Relaxed structures from a DFT study of the reaction H* + H* → H2(g) (recombinative desorption) at neighbouring atoms of two dimers in one row (Ge-H and Ge-H) on H-covered Ge(001)-2×1

They can include metastable forms and reference structures, such as a clean host or a free molecule. Learned potentials proposed many of the starting structures, and made any amorphous part.

A slab (Ge112H46), relaxed in r2SCAN+rVV10 with the first 64 atoms held:
158
Lattice="16.001 0 0 0 16.001 0 0 0 22.5" pbc="T T F"
H 2 0.829 6
H 6 0.829 6
H 10.001 0.829 6
H 14.001 0.829 6
H 2 3.171 6
H 6 3.171 6
H 10.001 3.171 6
H 14.001 3.171 6
H 2 4.829 6
H 6 4.829 6
H 10.001 4.829 6
H 14.001 4.829 6
H 2 7.171 6
H 6 7.171 6
H 10.001 7.171 6
H 14.001 7.171 6
H 2 8.83 6
H 6 8.83 6
H 10.001 8.83 6
H 14.001 8.83 6
H 2 11.172 6
H 6 11.172 6
H 10.001 11.172 6
H 14.001 11.172 6
H 2 12.83 6
H 6 12.83 6
H 10.001 12.83 6
H 14.001 12.83 6
H 2 15.172 6
H 6 15.172 6
H 10.001 15.172 6
H 14.001 15.172 6
Ge 2 2 7
Ge 6 2 7
Ge 10.001 2 7
Ge 14.001 2 7
Ge 2 6 7
Ge 6 6 7
Ge 10.001 6 7
Ge 14.001 6 7
Ge 2 10.001 7
Ge 6 10.001 7
Ge 10.001 10.001 7
Ge 14.001 10.001 7
Ge 2 14.001 7
Ge 6 14.001 7
Ge 10.001 14.001 7
Ge 14.001 14.001 7
Ge 0 2 8.414
Ge 4 2 8.414
Ge 8.001 2 8.414
Ge 12.001 2 8.414
Ge 0 6 8.414
Ge 4 6 8.414
Ge 8.001 6 8.414
Ge 12.001 6 8.414
Ge 0 10.001 8.414
Ge 4 10.001 8.414
Ge 8.001 10.001 8.414
Ge 12.001 10.001 8.414
Ge 0 14.001 8.414
Ge 4 14.001 8.414
Ge 8.001 14.001 8.414
Ge 12.001 14.001 8.414
Ge 4.038 -0.001 9.825
Ge 7.971 0 9.825
Ge 12.03 -0.001 9.825
Ge 15.97 0 9.822
Ge 4.026 3.999 9.815
Ge 7.966 4 9.818
Ge 12.038 4.002 9.82
Ge 15.972 3.999 9.818
Ge 4.033 8.003 9.821
Ge 7.971 8.003 9.823
Ge 12.043 8.003 9.822
Ge 15.972 8.002 9.821
Ge 4.028 12.003 9.819
Ge 7.961 11.997 9.828
Ge 12.021 11.991 9.838
Ge 15.966 12.002 9.821
Ge 2.002 -0.001 11.145
Ge 2 3.999 11.147
Ge 9.999 3.979 11.139
Ge 2.002 8.004 11.148
Ge 10.008 8.007 11.146
Ge 1.997 12.006 11.144
Ge 9.978 11.995 11.177
Ge 10 15.981 11.154
Ge 5.992 3.989 11.305
Ge 14.008 3.995 11.316
Ge 6.003 8.015 11.318
Ge 14.008 8.009 11.324
Ge 5.988 12.022 11.319
Ge 14.003 12.009 11.322
Ge 6.007 15.991 11.328
Ge 14.002 15.996 11.32
Ge 2.002 1.998 12.509
Ge 10.002 1.988 12.51
Ge 2.003 6.001 12.506
Ge 10.032 5.998 12.487
Ge 2.003 10.007 12.506
Ge 2.004 14.003 12.512
Ge 9.986 13.993 12.541
Ge 10.03 9.969 12.572
Ge 5.975 5.997 12.745
Ge 6.003 2 12.778
Ge 14.003 1.997 12.78
Ge 14.023 5.998 12.769
Ge 5.999 10.02 12.775
Ge 14.014 10.014 12.784
Ge 6.041 14.005 12.81
Ge 13.989 14.003 12.792
Ge 8.088 5.972 14.025
Ge 0.121 1.998 14.069
Ge 3.885 1.997 14.067
Ge 8.12 1.997 14.068
Ge 11.886 1.988 14.067
Ge 0.129 6.003 14.071
Ge 3.881 5.999 14.067
Ge 11.913 5.989 14.057
Ge 0.129 10.008 14.071
Ge 3.884 10.014 14.063
Ge 11.929 10.079 14.118
Ge 8.065 10.253 14.139
Ge 8.142 13.904 14.139
Ge 0.117 14.002 14.066
Ge 3.896 14.003 14.061
Ge 11.875 13.977 14.088
Ge 8.838 8.102 14.919
Ge 0.757 3.999 15.328
Ge 3.252 3.998 15.327
Ge 8.778 4.004 15.32
Ge 11.27 3.999 15.322
Ge 0.766 8.006 15.328
Ge 3.263 8.008 15.32
Ge 11.317 8.02 15.278
Ge 0.759 12.008 15.332
Ge 3.254 12.011 15.33
Ge 0.757 15.999 15.329
Ge 3.252 15.997 15.327
Ge 8.737 15.981 15.315
Ge 11.237 15.993 15.326
Ge 11.158 12.029 15.4
Ge 8.61 12.061 15.794
H 0.221 0.002 16.771
H 3.787 0.003 16.769
H 8.23 0.032 16.768
H 11.778 0.015 16.767
H 0.223 4.002 16.771
H 3.789 4.005 16.769
H 11.79 4.015 16.77
H 8.221 4.052 16.753
H 0.235 8.001 16.772
H 3.814 8.004 16.757
H 11.619 7.961 16.785
H 0.222 12.002 16.773
H 3.793 12.002 16.77
H 11.904 12.024 16.752

A slab (Ge112H46), relaxed in r2SCAN+rVV10 with the first 64 atoms held:
158
Lattice="16.001 0 0 0 16.001 0 0 0 22.5" pbc="T T F"
H 2 0.829 6
H 6 0.829 6
H 10.001 0.829 6
H 14.001 0.829 6
H 2 3.171 6
H 6 3.171 6
H 10.001 3.171 6
H 14.001 3.171 6
H 2 4.829 6
H 6 4.829 6
H 10.001 4.829 6
H 14.001 4.829 6
H 2 7.171 6
H 6 7.171 6
H 10.001 7.171 6
H 14.001 7.171 6
H 2 8.83 6
H 6 8.83 6
H 10.001 8.83 6
H 14.001 8.83 6
H 2 11.172 6
H 6 11.172 6
H 10.001 11.172 6
H 14.001 11.172 6
H 2 12.83 6
H 6 12.83 6
H 10.001 12.83 6
H 14.001 12.83 6
H 2 15.172 6
H 6 15.172 6
H 10.001 15.172 6
H 14.001 15.172 6
Ge 2 2 7
Ge 6 2 7
Ge 10.001 2 7
Ge 14.001 2 7
Ge 2 6 7
Ge 6 6 7
Ge 10.001 6 7
Ge 14.001 6 7
Ge 2 10.001 7
Ge 6 10.001 7
Ge 10.001 10.001 7
Ge 14.001 10.001 7
Ge 2 14.001 7
Ge 6 14.001 7
Ge 10.001 14.001 7
Ge 14.001 14.001 7
Ge 0 2 8.414
Ge 4 2 8.414
Ge 8.001 2 8.414
Ge 12.001 2 8.414
Ge 0 6 8.414
Ge 4 6 8.414
Ge 8.001 6 8.414
Ge 12.001 6 8.414
Ge 0 10.001 8.414
Ge 4 10.001 8.414
Ge 8.001 10.001 8.414
Ge 12.001 10.001 8.414
Ge 0 14.001 8.414
Ge 4 14.001 8.414
Ge 8.001 14.001 8.414
Ge 12.001 14.001 8.414
Ge 4.025 0.001 9.816
Ge 7.964 0 9.818
Ge 15.973 0.001 9.819
Ge 4.037 4 9.825
Ge 7.97 4 9.825
Ge 12.031 4.001 9.826
Ge 15.97 4 9.822
Ge 4.027 7.998 9.819
Ge 7.959 8.004 9.828
Ge 12.022 8.01 9.838
Ge 15.967 7.999 9.821
Ge 4.034 11.998 9.821
Ge 7.971 11.999 9.823
Ge 12.047 11.998 9.819
Ge 15.975 12 9.821
Ge 12.038 15.999 9.821
Ge 2 0.002 11.149
Ge 9.998 0.024 11.138
Ge 2.002 4.001 11.147
Ge 1.998 7.995 11.146
Ge 2.004 11.997 11.149
Ge 10.011 11.995 11.141
Ge 10 4.02 11.153
Ge 9.978 8.001 11.176
Ge 5.991 0.012 11.306
Ge 14.009 0.006 11.316
Ge 6.006 4.009 11.328
Ge 14.003 4.004 11.32
Ge 5.988 7.978 11.32
Ge 14.004 7.99 11.321
Ge 6.004 11.985 11.319
Ge 14.011 11.992 11.323
Ge 2.002 2.002 12.511
Ge 10.002 2.013 12.511
Ge 2.004 5.998 12.514
Ge 9.987 6.006 12.542
Ge 2.004 9.994 12.508
Ge 2.004 14 12.508
Ge 10.037 14.003 12.483
Ge 10.035 10.031 12.564
Ge 5.974 14.004 12.747
Ge 6.002 2 12.779
Ge 14.005 2.003 12.781
Ge 6.039 5.995 12.81
Ge 13.99 5.997 12.792
Ge 5.998 9.981 12.778
Ge 14.018 9.987 12.783
Ge 14.026 14.003 12.767
Ge 8.092 14.029 14.021
Ge 0.121 2.002 14.071
Ge 3.885 2.002 14.069
Ge 8.12 2.004 14.069
Ge 11.887 2.013 14.068
Ge 0.118 5.999 14.069
Ge 3.896 5.997 14.063
Ge 11.876 6.023 14.087
Ge 8.141 6.093 14.137
Ge 8.069 9.745 14.135
Ge 11.932 9.92 14.114
Ge 0.129 9.992 14.072
Ge 3.884 9.988 14.066
Ge 0.13 14 14.072
Ge 3.882 14.001 14.071
Ge 11.916 14.013 14.055
Ge 8.845 11.897 14.91
Ge 0.757 0.001 15.331
Ge 3.252 0.003 15.33
Ge 11.271 0.001 15.322
Ge 0.757 4.002 15.332
Ge 3.252 4.004 15.33
Ge 8.738 4.019 15.317
Ge 11.237 4.008 15.328
Ge 0.76 7.993 15.335
Ge 3.254 7.99 15.332
Ge 0.763 11.995 15.328
Ge 3.259 11.993 15.324
Ge 11.322 11.98 15.275
Ge 8.78 15.997 15.319
Ge 11.16 7.972 15.397
Ge 8.613 7.938 15.789
H 11.905 7.981 16.75
H 0.221 3.997 16.774
H 3.788 3.998 16.772
H 8.23 3.967 16.77
H 11.779 3.987 16.768
H 0.222 7.998 16.776
H 3.794 7.999 16.772
H 0.233 11.999 16.772
H 3.793 11.998 16.767
H 11.621 12.039 16.783
H 8.221 15.945 16.751
H 0.222 15.997 16.774
H 3.79 15.998 16.772
H 11.791 15.986 16.77

A slab (Ge112H48), relaxed in r2SCAN+rVV10 with the first 64 atoms held:
160
Lattice="16.001 0 0 0 16.001 0 0 0 22.5" pbc="T T F"
H 2 0.829 6
H 6 0.829 6
H 10.001 0.829 6
H 14.001 0.829 6
H 2 3.171 6
H 6 3.171 6
H 10.001 3.171 6
H 14.001 3.171 6
H 2 4.829 6
H 6 4.829 6
H 10.001 4.829 6
H 14.001 4.829 6
H 2 7.171 6
H 6 7.171 6
H 10.001 7.171 6
H 14.001 7.171 6
H 2 8.83 6
H 6 8.83 6
H 10.001 8.83 6
H 14.001 8.83 6
H 2 11.172 6
H 6 11.172 6
H 10.001 11.172 6
H 14.001 11.172 6
H 2 12.83 6
H 6 12.83 6
H 10.001 12.83 6
H 14.001 12.83 6
H 2 15.172 6
H 6 15.172 6
H 10.001 15.172 6
H 14.001 15.172 6
Ge 2 2 7
Ge 6 2 7
Ge 10.001 2 7
Ge 14.001 2 7
Ge 2 6 7
Ge 6 6 7
Ge 10.001 6 7
Ge 14.001 6 7
Ge 2 10.001 7
Ge 6 10.001 7
Ge 10.001 10.001 7
Ge 14.001 10.001 7
Ge 2 14.001 7
Ge 6 14.001 7
Ge 10.001 14.001 7
Ge 14.001 14.001 7
Ge 0 2 8.414
Ge 4 2 8.414
Ge 8.001 2 8.414
Ge 12.001 2 8.414
Ge 0 6 8.414
Ge 4 6 8.414
Ge 8.001 6 8.414
Ge 12.001 6 8.414
Ge 0 10.001 8.414
Ge 4 10.001 8.414
Ge 8.001 10.001 8.414
Ge 12.001 10.001 8.414
Ge 0 14.001 8.414
Ge 4 14.001 8.414
Ge 8.001 14.001 8.414
Ge 12.001 14.001 8.414
Ge 4.032 0 9.822
Ge 7.969 0 9.822
Ge 12.032 0 9.822
Ge 15.97 0 9.822
Ge 4.032 4 9.822
Ge 7.969 4 9.822
Ge 12.032 4 9.822
Ge 15.97 4 9.822
Ge 4.032 8 9.822
Ge 7.969 8 9.822
Ge 12.032 8 9.822
Ge 15.97 8.001 9.822
Ge 4.032 12.001 9.822
Ge 7.969 12.001 9.822
Ge 12.033 12.001 9.822
Ge 15.97 12.001 9.822
Ge 2 0 11.149
Ge 10.001 0 11.149
Ge 2 4 11.149
Ge 10.001 4.001 11.149
Ge 2 8 11.149
Ge 10.001 8 11.149
Ge 2 12 11.149
Ge 10.001 12 11.148
Ge 6 0 11.32
Ge 14.001 0 11.32
Ge 6 4 11.32
Ge 14.001 4 11.32
Ge 6.001 8 11.32
Ge 14.001 8 11.32
Ge 6.001 12 11.32
Ge 14.001 12 11.32
Ge 2 2 12.512
Ge 10.001 2.001 12.512
Ge 2 6 12.512
Ge 10 6 12.513
Ge 2 10 12.512
Ge 10.001 10 12.512
Ge 2 14.001 12.511
Ge 10.001 14 12.511
Ge 6 2 12.782
Ge 14.001 2 12.782
Ge 6.001 6 12.782
Ge 14.001 6 12.783
Ge 6.001 10 12.782
Ge 14.001 10 12.782
Ge 6.001 14.001 12.782
Ge 14.001 14 12.782
Ge 0.118 2 14.071
Ge 3.882 2 14.071
Ge 8.119 2.001 14.071
Ge 11.883 2 14.071
Ge 0.118 6 14.071
Ge 3.882 6 14.071
Ge 8.119 6 14.073
Ge 11.883 6 14.072
Ge 0.119 10 14.072
Ge 3.883 10 14.071
Ge 8.119 10 14.071
Ge 11.883 10 14.071
Ge 0.118 14.001 14.071
Ge 3.882 14 14.071
Ge 8.119 14.001 14.07
Ge 11.883 14 14.07
Ge 0.753 0 15.332
Ge 3.248 0 15.331
Ge 8.753 0 15.331
Ge 11.249 -0.001 15.331
Ge 0.753 4 15.332
Ge 3.248 4 15.332
Ge 8.753 4 15.333
Ge 11.249 4 15.333
Ge 0.753 8 15.332
Ge 3.248 8 15.332
Ge 8.753 8 15.335
Ge 11.249 8.001 15.333
Ge 0.753 12 15.332
Ge 3.248 12 15.332
Ge 8.754 12 15.33
Ge 11.249 12.001 15.332
H 0.217 -0.001 16.774
H 3.784 0 16.774
H 8.217 0 16.773
H 11.784 0 16.773
H 0.217 3.999 16.774
H 3.783 4.001 16.774
H 8.218 3.999 16.775
H 11.784 4 16.776
H 0.217 8 16.774
H 3.785 8 16.774
H 8.217 8 16.777
H 11.785 8.001 16.775
H 0.218 12 16.774
H 3.783 12.001 16.774
H 8.218 12 16.772
H 11.784 12.001 16.775

A slab (Ge112H46), relaxed in r2SCAN+rVV10 with the first 64 atoms held:
158
Lattice="16.001 0 0 0 16.001 0 0 0 22.5" pbc="T T F"
H 2 0.829 6
H 6 0.829 6
H 10.001 0.829 6
H 14.001 0.829 6
H 2 3.171 6
H 6 3.171 6
H 10.001 3.171 6
H 14.001 3.171 6
H 2 4.829 6
H 6 4.829 6
H 10.001 4.829 6
H 14.001 4.829 6
H 2 7.171 6
H 6 7.171 6
H 10.001 7.171 6
H 14.001 7.171 6
H 2 8.83 6
H 6 8.83 6
H 10.001 8.83 6
H 14.001 8.83 6
H 2 11.172 6
H 6 11.172 6
H 10.001 11.172 6
H 14.001 11.172 6
H 2 12.83 6
H 6 12.83 6
H 10.001 12.83 6
H 14.001 12.83 6
H 2 15.172 6
H 6 15.172 6
H 10.001 15.172 6
H 14.001 15.172 6
Ge 2 2 7
Ge 6 2 7
Ge 10.001 2 7
Ge 14.001 2 7
Ge 2 6 7
Ge 6 6 7
Ge 10.001 6 7
Ge 14.001 6 7
Ge 2 10.001 7
Ge 6 10.001 7
Ge 10.001 10.001 7
Ge 14.001 10.001 7
Ge 2 14.001 7
Ge 6 14.001 7
Ge 10.001 14.001 7
Ge 14.001 14.001 7
Ge 0 2 8.414
Ge 4 2 8.414
Ge 8.001 2 8.414
Ge 12.001 2 8.414
Ge 0 6 8.414
Ge 4 6 8.414
Ge 8.001 6 8.414
Ge 12.001 6 8.414
Ge 0 10.001 8.414
Ge 4 10.001 8.414
Ge 8.001 10.001 8.414
Ge 12.001 10.001 8.414
Ge 0 14.001 8.414
Ge 4 14.001 8.414
Ge 8.001 14.001 8.414
Ge 12.001 14.001 8.414
Ge 4.03 0 9.821
Ge 7.969 0 9.822
Ge 12.034 -0.001 9.822
Ge 15.971 0.001 9.821
Ge 4.03 4 9.821
Ge 7.968 4.001 9.821
Ge 12.034 4.001 9.822
Ge 15.971 4 9.821
Ge 4.031 8 9.822
Ge 7.969 8.002 9.825
Ge 12.033 8.003 9.827
Ge 15.971 8 9.821
Ge 4.031 12.001 9.821
Ge 7.97 12 9.825
Ge 12.033 11.998 9.827
Ge 15.971 12.001 9.821
Ge 2 0 11.149
Ge 10 0.002 11.146
Ge 2 4 11.149
Ge 10 3.998 11.146
Ge 2.001 8 11.148
Ge 2.001 12.001 11.148
Ge 9.997 8.003 11.158
Ge 9.997 11.999 11.158
Ge 5.999 0.003 11.316
Ge 14.005 0.002 11.318
Ge 5.999 3.997 11.316
Ge 14.004 3.999 11.318
Ge 5.999 7.998 11.32
Ge 14.005 7.999 11.321
Ge 6 12.003 11.32
Ge 14.005 12.003 11.321
Ge 2.001 2 12.512
Ge 10.002 2 12.509
Ge 2.001 6 12.511
Ge 10.011 6.003 12.513
Ge 2.003 10 12.51
Ge 10.03 10.001 12.54
Ge 2.001 14.001 12.511
Ge 10.011 13.999 12.514
Ge 6.001 2 12.78
Ge 14.003 2 12.782
Ge 5.998 5.997 12.778
Ge 14.007 5.997 12.781
Ge 5.995 10.001 12.78
Ge 14.015 10.001 12.781
Ge 5.998 14.004 12.778
Ge 14.007 14.005 12.78
Ge 0.119 2 14.072
Ge 3.884 2 14.07
Ge 8.12 2 14.064
Ge 11.884 2 14.068
Ge 0.121 6 14.072
Ge 3.883 5.998 14.07
Ge 8.112 5.999 14.069
Ge 11.894 5.996 14.073
Ge 0.126 10.001 14.072
Ge 3.882 10.001 14.07
Ge 8.099 10 14.088
Ge 11.918 10.001 14.095
Ge 0.121 14.001 14.071
Ge 3.883 14.002 14.069
Ge 8.112 14.002 14.068
Ge 11.895 14.005 14.073
Ge 0.755 0 15.332
Ge 3.25 0.001 15.331
Ge 8.752 0.002 15.324
Ge 11.248 0.002 15.331
Ge 0.755 4 15.333
Ge 3.25 3.999 15.332
Ge 8.753 3.998 15.324
Ge 11.247 3.998 15.331
Ge 0.757 7.999 15.332
Ge 3.252 7.999 15.331
Ge 11.262 7.996 15.334
Ge 0.757 12.002 15.332
Ge 3.252 12.002 15.331
Ge 11.264 12.006 15.334
Ge 8.743 7.996 15.352
Ge 8.745 12.005 15.35
H 0.219 -0.001 16.774
H 3.787 0 16.773
H 8.214 0.006 16.765
H 11.782 0.005 16.773
H 0.219 4 16.776
H 3.787 4.001 16.774
H 8.216 3.993 16.766
H 11.781 3.996 16.773
H 0.222 7.999 16.774
H 3.791 8 16.772
H 11.811 7.983 16.772
H 0.223 12 16.775
H 3.789 12.002 16.772
H 11.811 12.02 16.772
